Relaxed structures: BaBiSe2F

In BaBiSe2F, every Ba atom was replaced by Ca or Pb. Each began in the structure of BaBiSe2F, and the atoms and the lattice relaxed within its symmetry.

BaBiSe2F (P4/nmm), unstable to distortion according to a learned potential, relaxed in PBEsol (VASP):
{"group": "P4/nmm", "origin": 2, "cell": {"a": 4.228, "c": 14.777}, "sites": [["Ba", "2c", 0.25, 0.25, 0.8956], ["Bi", "2c", 0.25, 0.25, 0.3755], ["F", "2a", 0.25, 0.75, 0], ["Se", "2c", 0.25, 0.25, 0.1982], ["Se", "2c", 0.25, 0.25, 0.6004]]}

BaBiSe2F (P4/nmm), unstable to distortion according to a learned potential, relaxed in WC (GPAW):
{"group": "P4/nmm", "origin": 2, "cell": {"a": 4.236, "c": 14.797}, "sites": [["Ba", "2c", 0.25, 0.25, 0.8948], ["Bi", "2c", 0.25, 0.25, 0.3763], ["F", "2a", 0.25, 0.75, 0], ["Se", "2c", 0.25, 0.25, 0.1992], ["Se", "2c", 0.25, 0.25, 0.6006]]}

CaBiSe2F (P4/nmm), relaxed in PBEsol (VASP):
{"group": "P4/nmm", "origin": 2, "cell": {"a": 4.021, "c": 14.383}, "sites": [["Bi", "2c", 0.25, 0.25, 0.3611], ["Ca", "2c", 0.25, 0.25, 0.9117], ["F", "2a", 0.25, 0.75, 0], ["Se", "2c", 0.25, 0.25, 0.1776], ["Se", "2c", 0.25, 0.25, 0.5982]]}

CaBiSe2F (P4/nmm), relaxed in r2SCAN (VASP):
{"group": "P4/nmm", "origin": 2, "cell": {"a": 4.057, "c": 14.535}, "sites": [["Bi", "2c", 0.25, 0.25, 0.3589], ["Ca", "2c", 0.25, 0.25, 0.9122], ["F", "2a", 0.25, 0.75, 0], ["Se", "2c", 0.25, 0.25, 0.1775], ["Se", "2c", 0.25, 0.25, 0.6028]]}

PbBiSe2F (P4/nmm), relaxed in PBEsol (VASP):
{"group": "P4/nmm", "origin": 2, "cell": {"a": 4.116, "c": 14.425}, "sites": [["Bi", "2c", 0.25, 0.25, 0.3699], ["F", "2a", 0.25, 0.75, 0], ["Pb", "2c", 0.25, 0.25, 0.8954], ["Se", "2c", 0.25, 0.25, 0.1867], ["Se", "2c", 0.25, 0.25, 0.6013]]}

PbBiSe2F (P4/nmm), relaxed in r2SCAN (VASP):
{"group": "P4/nmm", "origin": 2, "cell": {"a": 4.152, "c": 14.627}, "sites": [["Bi", "2c", 0.25, 0.25, 0.3668], ["F", "2a", 0.25, 0.75, 0], ["Pb", "2c", 0.25, 0.25, 0.8972], ["Se", "2c", 0.25, 0.25, 0.1867], ["Se", "2c", 0.25, 0.25, 0.6041]]}

PbBiSe2F (P4/nmm), relaxed in WC (GPAW):
{"group": "P4/nmm", "origin": 2, "cell": {"a": 4.117, "c": 14.389}, "sites": [["Bi", "2c", 0.25, 0.25, 0.3699], ["F", "2a", 0.25, 0.75, 0], ["Pb", "2c", 0.25, 0.25, 0.8953], ["Se", "2c", 0.25, 0.25, 0.1863], ["Se", "2c", 0.25, 0.25, 0.6019]]}

PbBiSe2F (P4/nmm), held on the lattice of BaBiSe2F, relaxed in HSE06 (VASP):
{"group": "P4/nmm", "origin": 2, "cell": {"a": 4.254, "c": 15.001}, "sites": [["Bi", "2c", 0.25, 0.25, 0.3603], ["F", "2a", 0.25, 0.75, 0], ["Pb", "2c", 0.25, 0.25, 0.8996], ["Se", "2c", 0.25, 0.25, 0.1851], ["Se", "2c", 0.25, 0.25, 0.612]]}

PbBiSe2F (P4/nmm), held on the lattice of BaBiSe2F, relaxed in PBEsol (VASP):
{"group": "P4/nmm", "origin": 2, "cell": {"a": 4.228, "c": 14.776}, "sites": [["Bi", "2c", 0.25, 0.25, 0.3658], ["F", "2a", 0.25, 0.75, 0], ["Pb", "2c", 0.25, 0.25, 0.8987], ["Se", "2c", 0.25, 0.25, 0.1857], ["Se", "2c", 0.25, 0.25, 0.6035]]}

PbBiSe2F (P4/nmm), held on the lattice of BaBiSe2F, relaxed in r2SCAN (VASP):
{"group": "P4/nmm", "origin": 2, "cell": {"a": 4.277, "c": 14.918}, "sites": [["Bi", "2c", 0.25, 0.25, 0.361], ["F", "2a", 0.25, 0.75, 0], ["Pb", "2c", 0.25, 0.25, 0.9005], ["Se", "2c", 0.25, 0.25, 0.1837], ["Se", "2c", 0.25, 0.25, 0.6101]]}
